Relaxed structures from a DFT study of one Cd atom on free-standing monolayer 1H-WSe2 with one Se vacancy in the upper face

They can include metastable forms and reference structures, such as a clean host or a free molecule. Learned potentials proposed many of the starting structures, and made any amorphous part.

A slab (CdSe53W27), relaxed in r2SCAN+rVV10:
81
Lattice="14.8463 8.5715 0 -14.8463 8.5715 0 0 0 17" pbc="T T F"
Se -0.001 0 6.702
Se -4.952 2.858 6.701
Se -1.658 2.876 6.659
Se 1.656 2.876 6.659
Se 4.95 2.858 6.701
Se -9.899 5.714 6.702
Se -6.599 5.715 6.699
Se -3.304 5.717 6.697
Se -0.001 5.714 6.701
Se 3.302 5.717 6.697
Se 6.597 5.715 6.699
Se 9.897 5.714 6.702
Se -11.528 8.568 6.659
Se -8.245 8.573 6.697
Se -4.95 8.571 6.705
Se -1.652 8.572 6.699
Se 1.65 8.572 6.699
Se 4.948 8.571 6.705
Se 8.243 8.573 6.698
Se 11.526 8.568 6.659
Se -6.599 11.428 6.699
Se -3.301 11.424 6.697
Se -0.001 11.426 6.701
Se 3.299 11.424 6.698
Se 6.597 11.428 6.699
Se -1.663 14.269 6.659
Se 1.661 14.27 6.659
W -1.687 0.973 8.302
W 1.685 0.973 8.302
W -0.001 3.788 8.348
W -11.567 6.677 8.349
W 11.564 6.677 8.349
W -0.001 15.196 8.303
W -6.603 3.811 8.366
W -3.294 3.81 8.358
W 3.292 3.81 8.358
W 6.601 3.811 8.366
W -8.247 6.67 8.364
W -4.95 6.664 8.368
W -1.655 6.667 8.364
W 1.653 6.667 8.364
W 4.948 6.664 8.368
W 8.245 6.67 8.364
W -9.902 9.518 8.358
W -6.602 9.525 8.368
W -3.298 9.525 8.368
W -0.001 9.52 8.366
W 3.296 9.525 8.368
W 6.6 9.525 8.368
W 9.899 9.518 8.358
W -4.948 12.377 8.364
W -1.654 12.386 8.358
W 1.652 12.386 8.358
W 4.946 12.377 8.364
Se -1.635 2.837 10.022
Se 1.634 2.837 10.021
Se -4.947 2.855 10.023
Se 4.945 2.855 10.023
Se -9.91 5.721 10.017
Se -6.602 5.714 10.033
Se -3.298 5.709 10.031
Se -0.001 5.701 10.016
Se 3.296 5.709 10.031
Se 6.6 5.714 10.033
Se 9.908 5.721 10.017
Se -11.573 8.568 10.022
Se -8.255 8.572 10.031
Se -4.95 8.571 10.032
Se -1.649 8.569 10.033
Se 1.647 8.569 10.033
Se 4.948 8.571 10.032
Se 8.253 8.572 10.031
Se 11.571 8.568 10.022
Se -6.598 11.431 10.033
Se -3.297 11.433 10.031
Se -0.001 11.431 10.023
Se 3.294 11.433 10.031
Se 6.596 11.431 10.033
Se -1.641 14.308 10.022
Se 1.639 14.308 10.022
Cd -0.001 0 10.341

A slab (CdSe53W27), relaxed in r2SCAN+rVV10:
81
Lattice="14.8463 8.5715 0 -14.8463 8.5715 0 0 0 17" pbc="T T F"
Se -0.001 0.023 5.708
Se -4.954 2.882 5.939
Se -1.662 2.857 5.889
Se 1.66 2.857 5.889
Se 4.952 2.882 5.939
Se -9.899 5.737 5.93
Se -3.302 5.732 5.946
Se -0.001 5.737 5.93
Se 3.3 5.732 5.946
Se 9.897 5.737 5.93
Se -11.562 8.616 5.889
Se -8.252 8.599 5.946
Se 8.25 8.599 5.946
Se 11.56 8.616 5.889
Se -0.001 11.447 5.939
Se -3.295 11.452 5.947
Se 3.293 11.452 5.947
Se -1.625 14.31 5.889
Se 1.623 14.31 5.889
Se -6.6 5.739 5.953
Se 6.598 5.739 5.953
Se -4.95 8.594 5.96
Se -1.652 8.593 5.953
Se 1.65 8.593 5.953
Se 4.948 8.594 5.96
Se -6.598 11.451 5.953
Se 6.596 11.451 5.953
W -1.532 0.907 7.483
W 1.53 0.907 7.483
W -0.001 15.398 7.483
W -6.597 3.831 7.615
W -3.289 3.808 7.594
W -0.001 3.79 7.556
W 3.287 3.808 7.594
W 6.595 3.831 7.615
W -11.585 6.711 7.556
W -8.262 6.694 7.609
W -4.947 6.684 7.62
W -1.647 6.676 7.609
W 1.645 6.676 7.609
W 4.945 6.684 7.62
W 8.26 6.694 7.609
W 11.582 6.711 7.556
W -9.925 9.55 7.594
W -6.606 9.547 7.62
W -0.001 9.549 7.615
W 6.604 9.547 7.62
W 9.923 9.55 7.594
W -3.297 9.552 7.62
W 3.294 9.552 7.62
W -4.94 12.413 7.609
W -1.635 12.426 7.594
W 1.633 12.426 7.594
W 4.938 12.413 7.609
Se -1.594 2.768 9.208
Se 1.592 2.768 9.208
Se -11.673 8.601 9.208
Se 11.671 8.601 9.208
Se -1.583 14.414 9.208
Se 1.581 14.414 9.208
Se -4.932 2.869 9.27
Se 4.929 2.869 9.27
Se -6.609 5.738 9.279
Se -3.287 5.707 9.273
Se -0.001 5.684 9.254
Se 3.284 5.707 9.273
Se 6.607 5.738 9.279
Se -9.944 5.764 9.254
Se 9.942 5.764 9.254
Se -8.282 8.597 9.273
Se -4.95 8.594 9.285
Se -1.647 8.585 9.279
Se 1.645 8.585 9.279
Se 4.948 8.594 9.285
Se 8.28 8.597 9.273
Se -6.594 11.459 9.279
Se -3.281 11.478 9.273
Se -0.001 11.472 9.271
Se 3.279 11.478 9.273
Se 6.591 11.459 9.279
Cd -0.001 0.032 11.292

A slab (CdSe53W27), relaxed in r2SCAN+rVV10:
81
Lattice="14.8463 8.5715 0 -14.8463 8.5715 0 0 0 17" pbc="T T F"
Cd 1.805 1.043 5.274
Se 14.819 8.556 8.15
Se -1.686 2.82 8.331
Se 1.637 2.829 8.326
Se -11.578 8.575 8.326
Se 11.54 8.581 8.332
Se -1.645 14.275 8.332
Se 1.599 14.273 8.331
Se 4.931 2.847 8.378
Se -6.621 5.703 8.395
Se -3.324 5.696 8.389
Se -0.024 5.703 8.37
Se 3.279 5.697 8.387
Se 6.576 5.704 8.395
Se 9.874 5.701 8.371
Se -8.274 8.563 8.387
Se -4.971 8.559 8.402
Se -1.674 8.558 8.395
Se 1.628 8.558 8.395
Se 4.926 8.559 8.402
Se 8.23 8.563 8.389
Se -6.619 11.415 8.395
Se -3.315 11.417 8.389
Se -0.023 11.411 8.382
Se 3.27 11.416 8.389
Se 6.574 11.414 8.395
Se 9.871 11.418 8.382
Se 4.927 14.271 8.37
W 1.513 0.874 9.915
W 13.292 9.444 9.93
W -0.021 15.361 9.93
W -3.312 3.772 10.038
W -0.025 3.757 9.996
W 3.266 3.772 10.035
W 1.624 6.64 10.05
W -8.284 6.658 10.05
W 11.559 6.674 9.996
W -9.947 9.515 10.035
W 9.902 9.514 10.038
W -1.656 12.39 10.038
W 1.611 12.389 10.038
W 3.241 15.243 9.996
W 6.574 3.796 10.056
W -4.968 6.648 10.063
W -1.67 6.641 10.051
W 4.923 6.648 10.062
W 8.238 6.658 10.05
W -6.628 9.511 10.062
W -3.318 9.518 10.063
W -0.023 9.514 10.057
W 3.273 9.517 10.063
W 6.583 9.511 10.063
W -4.961 12.377 10.05
W 4.916 12.376 10.051
W 8.228 12.367 10.057
Se 1.569 2.732 11.644
Se -11.696 8.565 11.644
Se -1.614 2.736 11.65
Se 4.908 2.834 11.711
Se -0.023 5.649 11.694
Se -6.631 5.703 11.72
Se -3.308 5.672 11.716
Se 3.262 5.671 11.714
Se 6.585 5.702 11.72
Se 9.92 5.727 11.695
Se -1.669 8.55 11.721
Se 1.623 8.549 11.72
Se -8.304 8.562 11.714
Se -4.972 8.559 11.726
Se 4.926 8.558 11.726
Se 8.258 8.561 11.716
Se 11.648 8.563 11.65
Se -6.615 11.424 11.72
Se -3.303 11.443 11.716
Se -0.023 11.436 11.714
Se 3.258 11.442 11.716
Se 6.57 11.423 11.721
Se 9.893 11.406 11.714
Se 4.881 14.299 11.694
Se -1.606 14.378 11.65
Se 1.563 14.377 11.65

A slab (CdSe53W27), relaxed in r2SCAN+rVV10:
81
Lattice="14.8463 8.5715 0 -14.8463 8.5715 0 0 0 17" pbc="T T F"
Cd 12.946 7.482 5.23
Se 0.004 0.002 8.197
Se -1.66 2.834 8.372
Se 1.664 2.832 8.376
Se -4.954 2.859 8.425
Se 4.954 2.86 8.424
Se -9.896 5.715 8.413
Se -6.598 5.716 8.438
Se -3.3 5.708 8.431
Se 0.001 5.715 8.413
Se 3.302 5.709 8.431
Se 6.599 5.718 8.437
Se 9.896 5.714 8.409
Se -11.561 8.596 8.376
Se -8.251 8.577 8.431
Se -4.948 8.571 8.445
Se -1.65 8.571 8.438
Se 1.652 8.571 8.438
Se 4.949 8.573 8.445
Se 8.251 8.579 8.432
Se 11.556 8.598 8.376
Se -6.596 11.428 8.437
Se -3.291 11.429 8.431
Se 0 11.424 8.425
Se 3.293 11.431 8.432
Se 6.597 11.429 8.439
Se -1.622 14.282 8.376
Se 1.624 14.289 8.372
W 1.535 0.886 9.977
W 0.002 3.77 10.038
W -11.581 6.688 10.039
W 11.582 6.687 10.034
W 13.312 9.455 9.969
W -0.001 15.373 9.969
W -6.596 3.809 10.101
W -3.287 3.784 10.08
W 3.29 3.786 10.08
W 6.597 3.809 10.099
W -8.26 6.672 10.093
W -4.944 6.66 10.105
W -1.646 6.653 10.093
W 1.647 6.654 10.093
W 4.945 6.662 10.105
W 8.261 6.672 10.092
W -9.923 9.528 10.081
W -6.604 9.524 10.105
W -3.295 9.53 10.105
W 0.001 9.527 10.1
W 3.296 9.531 10.105
W 6.605 9.525 10.106
W 9.922 9.529 10.085
W -4.937 12.391 10.091
W -1.634 12.4 10.085
W 1.633 12.404 10.08
W 4.939 12.391 10.093
Se -1.591 2.746 11.69
Se 1.593 2.751 11.694
Se -9.942 5.741 11.737
Se 0.001 5.662 11.737
Se 9.944 5.741 11.734
Se -11.667 8.576 11.694
Se 11.67 8.574 11.693
Se -1.586 14.392 11.692
Se 1.583 14.393 11.691
Se -4.931 2.849 11.758
Se 4.933 2.848 11.756
Se -6.608 5.717 11.764
Se -3.284 5.684 11.758
Se 3.286 5.686 11.759
Se 6.609 5.716 11.762
Se -8.279 8.575 11.759
Se -4.948 8.571 11.769
Se -1.645 8.562 11.764
Se 1.646 8.563 11.764
Se 4.948 8.572 11.77
Se 8.278 8.573 11.76
Se -6.591 11.438 11.762
Se 0.002 11.449 11.758
Se 6.592 11.437 11.764
Se -3.282 11.455 11.76
Se 3.28 11.457 11.758

A slab (CdSe53W27), relaxed in r2SCAN+rVV10:
81
Lattice="14.8463 8.5715 0 -14.8463 8.5715 0 0 0 17" pbc="T T F"
Cd 12.997 9.634 5.274
Se -14.841 8.568 8.15
Se -1.659 2.841 8.326
Se 1.665 2.833 8.33
Se -11.561 8.594 8.332
Se 11.555 8.587 8.326
Se -1.621 14.286 8.331
Se 1.623 14.288 8.333
Se -4.953 2.86 8.377
Se 4.955 2.859 8.381
Se -9.896 5.714 8.37
Se -6.598 5.716 8.394
Se -3.3 5.709 8.386
Se 0.003 5.715 8.37
Se 3.303 5.708 8.388
Se 6.6 5.716 8.395
Se -8.251 8.576 8.388
Se -4.947 8.571 8.401
Se -1.65 8.57 8.395
Se 1.653 8.57 8.395
Se 4.949 8.571 8.402
Se 8.252 8.575 8.387
Se -6.595 11.427 8.395
Se -3.291 11.429 8.388
Se 0.001 11.423 8.381
Se 3.294 11.43 8.388
Se 6.597 11.427 8.394
Se -4.948 14.283 8.37
W -1.536 0.886 9.914
W 1.534 0.885 9.93
W 0 15.373 9.931
W -3.288 3.784 10.035
W 0.004 3.769 9.996
W 3.291 3.785 10.037
W -11.58 6.686 9.996
W -8.26 6.67 10.05
W -1.645 6.652 10.049
W 1.649 6.653 10.05
W 8.262 6.67 10.049
W -9.923 9.527 10.037
W 9.925 9.527 10.035
W -1.632 12.401 10.038
W 1.634 12.402 10.037
W 4.94 12.39 10.05
W -3.263 15.255 9.997
W -6.595 3.808 10.055
W 6.598 3.808 10.056
W -4.944 6.66 10.061
W 4.947 6.66 10.062
W -6.604 9.523 10.062
W -3.294 9.529 10.062
W 0.001 9.526 10.056
W 3.297 9.53 10.062
W 6.606 9.524 10.061
W -4.938 12.389 10.05
Se -1.591 2.744 11.644
Se 1.593 2.748 11.649
Se -11.669 8.576 11.649
Se 11.674 8.577 11.644
Se 1.585 14.39 11.65
Se -4.93 2.846 11.711
Se 4.933 2.847 11.713
Se -9.941 5.74 11.694
Se -6.607 5.715 11.719
Se -3.284 5.683 11.714
Se 0.002 5.661 11.694
Se 3.287 5.684 11.715
Se 6.61 5.715 11.72
Se -8.279 8.573 11.715
Se -4.947 8.57 11.726
Se -1.645 8.561 11.719
Se 1.647 8.562 11.72
Se 4.95 8.571 11.726
Se 8.282 8.574 11.714
Se -6.591 11.435 11.72
Se 0.001 11.448 11.714
Se 6.594 11.436 11.719
Se -3.279 11.454 11.716
Se 3.282 11.455 11.715
Se -4.903 14.311 11.694
Se -1.584 14.389 11.65

A slab (CdSe53W27), relaxed in r2SCAN+rVV10:
81
Lattice="14.8463 8.5715 0 -14.8463 8.5715 0 0 0 17" pbc="T T F"
Cd -0.017 2.285 5.24
Se -0.001 17.133 8.187
Se -1.669 2.831 8.367
Se 1.667 2.831 8.366
Se -6.6 5.711 8.43
Se -3.304 5.703 8.422
Se -0.001 5.711 8.398
Se 3.303 5.703 8.422
Se 6.598 5.711 8.429
Se -11.563 8.587 8.361
Se -8.254 8.571 8.422
Se -4.951 8.566 8.436
Se -1.653 8.565 8.428
Se 1.651 8.565 8.427
Se 4.949 8.566 8.436
Se 8.252 8.571 8.422
Se 11.561 8.587 8.361
Se -9.894 11.427 8.416
Se -6.598 11.422 8.429
Se -3.294 11.425 8.422
Se -0.001 11.419 8.414
Se 3.292 11.425 8.422
Se 6.596 11.422 8.429
Se 9.892 11.427 8.416
Se -4.951 14.28 8.404
Se -1.622 14.282 8.366
Se 1.621 14.282 8.366
Se 4.949 14.28 8.404
W -0.001 3.764 10.023
W -13.315 9.452 9.958
W 13.314 9.452 9.958
W -3.265 15.252 10.029
W 3.263 15.252 10.029
W -0.001 15.367 9.967
W -3.292 3.782 10.076
W 3.29 3.782 10.075
W -1.648 6.648 10.082
W 1.646 6.648 10.082
W -8.262 6.666 10.084
W -4.947 6.656 10.097
W 4.945 6.656 10.096
W 8.26 6.666 10.084
W -9.927 9.522 10.07
W -6.607 9.519 10.096
W -3.297 9.525 10.095
W -0.001 9.521 10.089
W 3.295 9.525 10.095
W 6.605 9.519 10.096
W 9.925 9.522 10.07
W -8.251 12.374 10.091
W -4.94 12.385 10.084
W -1.634 12.397 10.071
W 1.633 12.397 10.071
W 4.938 12.385 10.084
W 8.249 12.374 10.091
Se -1.59 2.744 11.682
Se 1.589 2.744 11.682
Se -0.001 5.655 11.723
Se -11.674 8.571 11.681
Se -8.283 8.569 11.749
Se 8.281 8.569 11.749
Se 11.673 8.571 11.681
Se -9.915 11.412 11.748
Se -3.281 11.45 11.749
Se -0.001 11.442 11.746
Se 3.28 11.45 11.749
Se 9.913 11.412 11.749
Se -4.904 14.307 11.728
Se 4.902 14.307 11.728
Se -1.587 14.384 11.684
Se 1.585 14.384 11.684
Se -6.61 5.711 11.755
Se -3.286 5.682 11.751
Se 3.284 5.682 11.75
Se 6.608 5.711 11.754
Se -4.95 8.567 11.76
Se -1.646 8.556 11.752
Se 1.645 8.556 11.752
Se 4.948 8.567 11.76
Se -6.593 11.431 11.755
Se 6.591 11.431 11.755

A slab (CdSe53W27), relaxed in r2SCAN+rVV10:
81
Lattice="14.8463 8.5715 0 -14.8463 8.5715 0 0 0 17" pbc="T T F"
Cd 0.496 0.287 5.789
Se 1.539 3.055 7.723
Se 3.27 5.886 7.716
Se -11.432 8.377 7.724
Se -8.115 8.46 7.716
Se -1.701 2.877 7.767
Se -6.563 5.651 7.805
Se -3.315 5.713 7.817
Se 6.555 5.674 7.808
Se 9.905 5.719 7.839
Se -0.049 5.808 7.795
Se 8.245 8.538 7.808
Se -4.929 8.563 7.816
Se -1.678 8.603 7.806
Se 1.613 8.635 7.805
Se 4.951 8.594 7.816
Se 11.59 8.595 7.813
Se -6.655 11.412 7.808
Se -3.33 11.443 7.808
Se -0.042 11.443 7.833
Se 3.29 11.416 7.817
Se 6.611 11.389 7.806
Se 9.889 11.386 7.833
Se 1.641 14.232 7.768
Se 5.005 14.197 7.796
Se -1.608 14.312 7.814
Se 4.76 2.748 7.867
Se 0.489 0.283 9.149
W 2.755 1.591 9.379
W 3.154 4.133 9.448
W -9.69 9.237 9.448
W -1.739 1.081 9.505
W -3.313 3.804 9.487
W 6.513 3.761 9.458
W -0.152 3.912 9.454
W -8.19 6.612 9.471
W -4.952 6.65 9.48
W 8.21 6.644 9.476
W -1.68 6.713 9.48
W 1.631 6.744 9.47
W 4.919 6.685 9.47
W 11.592 6.693 9.487
W -6.598 9.49 9.47
W -3.308 9.545 9.482
W -0.039 9.544 9.485
W 3.282 9.53 9.48
W 6.612 9.507 9.483
W 9.885 9.474 9.494
W 4.974 12.332 9.481
W 8.246 12.338 9.485
W -4.988 12.36 9.476
W -1.7 12.395 9.494
W 1.638 12.373 9.487
W 0.066 15.097 9.505
W 3.312 15.056 9.455
Se 4.755 2.745 11.013
Se 1.543 2.962 11.102
Se -3.315 5.72 11.148
Se 6.547 5.66 11.126
Se 9.894 5.712 11.119
Se -0.034 5.785 11.143
Se -11.51 8.428 11.103
Se -4.941 8.567 11.14
Se 4.948 8.581 11.14
Se -6.671 11.412 11.126
Se -0.038 11.438 11.146
Se 3.296 11.412 11.148
Se 9.886 11.392 11.146
Se 4.993 14.221 11.144
Se -1.68 2.899 11.195
Se -6.572 5.661 11.153
Se 3.265 5.858 11.211
Se -8.141 8.471 11.211
Se 8.234 8.528 11.158
Se -1.678 8.597 11.161
Se 1.616 8.621 11.153
Se 11.57 8.577 11.174
Se -3.344 11.439 11.158
Se 6.606 11.392 11.161
Se 1.67 14.238 11.196
Se -1.635 14.303 11.174
